Relaxed crystal structures

LiGaSi2N4 (Pc), relaxed in HSE06:
{"group": "Pn", "cell": {"a": 6.182, "b": 5.197, "c": 4.926, "beta": 90.2}, "sites": [["Ga", "2a", 0, 0.835, 0], ["Si", "2a", 0.5022, 0.8265, 0.0022], ["Li", "2a", 0.2521, 0.3357, -0.0084], ["Si", "2a", 0.7513, 0.3231, 0.0009], ["N", "2a", 0.0291, 0.8552, 0.3938], ["N", "2a", 0.4743, 0.8203, 0.3536], ["N", "2a", 0.2322, 0.3535, 0.4128], ["N", "2a", 0.7693, 0.2955, 0.3526]]}

LiGaSi2N4 (Pmn21), relaxed in HSE06:
{"group": "Pmn2_1", "cell": {"a": 5.922, "b": 5.398, "c": 4.931}, "sites": [["Ga", "2a", 0, 0.8335, 0], ["Li", "2a", 0, 0.1712, 0.4927], ["Si", "4b", 0.2498, 0.3434, 0.0026], ["N", "2a", 0, 0.8019, 0.3939], ["N", "2a", 0, 0.1806, 0.9138], ["N", "4b", 0.2592, 0.3657, 0.3541]]}

MgGaSiN3 (Cc), relaxed in HSE06:
{"group": "Cc", "cell": {"a": 9.503, "b": 5.494, "c": 4.981, "beta": 90.05}, "sites": [["Mg", "4a", 0, 0.3315, 0], ["Ga", "4a", 0.1707, 0.8337, 0.0112], ["Si", "4a", 0.8353, 0.8384, 0.0069], ["N", "4a", 0.1916, 0.8308, 0.3991], ["N", "4a", 0.8229, 0.8694, 0.361], ["N", "4a", 0.9907, 0.2994, 0.4203]]}

LiGaSi2N4 (Cmc21), relaxed in HSE06:
{"group": "Cmc2_1", "cell": {"a": 5.909, "b": 10.753, "c": 4.923}, "sites": [["Ga", "4a", 0, 0.1665, 0], ["Li", "4a", 0, 0.3351, 0.4929], ["Si", "8b", 0.2498, 0.4212, 0.0013], ["N", "4a", 0, 0.1548, 0.3966], ["N", "4a", 0, 0.3421, 0.9073], ["N", "8b", 0.2547, 0.4323, 0.3535]]}

LiGaSi2N4 (P21), relaxed in HSE06:
{"group": "P2_1", "cell": {"a": 5.197, "b": 4.894, "c": 6.231, "beta": 89.52}, "sites": [["Ga", "2a", 0.8307, 0, -0.0029], ["Si", "2a", 0.8328, -0.0091, 0.5001], ["Li", "2a", 0.3377, -0.0129, 0.2536], ["Si", "2a", 0.3245, -0.003, 0.7434], ["N", "2a", 0.815, 0.3892, 0.0239], ["N", "2a", 0.8567, 0.3508, 0.4686], ["N", "2a", 0.3518, 0.4107, 0.2743], ["N", "2a", 0.2926, 0.3503, 0.7291]]}

LiGaSi2N4 (Cc), relaxed in HSE06:
{"group": "Cc", "cell": {"a": 6.163, "b": 10.372, "c": 4.896, "beta": 89.82}, "sites": [["Ga", "4a", 0.25, 0.4153, 0], ["Si", "4a", -0.0067, 0.1659, -0.0053], ["Si", "4a", 0.7418, 0.415, -0.0151], ["Li", "4a", -0.0043, 0.6666, -0.0141], ["N", "4a", 0.2662, 0.4103, 0.3878], ["N", "4a", 0.0169, 0.1583, 0.3475], ["N", "4a", 0.7231, 0.4232, 0.3491], ["N", "4a", 0.9795, 0.6697, 0.4005]]}

LiGaGe2N4 (P21), relaxed in r2SCAN:
{"group": "P2_1", "cell": {"a": 5.422, "b": 5.103, "c": 6.363, "beta": 89.65}, "sites": [["Ga", "2a", 0.8366, 0, -0.0009], ["Ge", "2a", 0.8308, -0.009, 0.5011], ["Li", "2a", 0.3355, -0.0116, 0.2475], ["Ge", "2a", 0.3281, -0.0051, 0.7504], ["N", "2a", 0.8292, 0.3754, 0.0161], ["N", "2a", 0.8465, 0.3594, 0.4823], ["N", "2a", 0.3435, 0.3953, 0.2588], ["N", "2a", 0.3052, 0.3586, 0.7409]]}
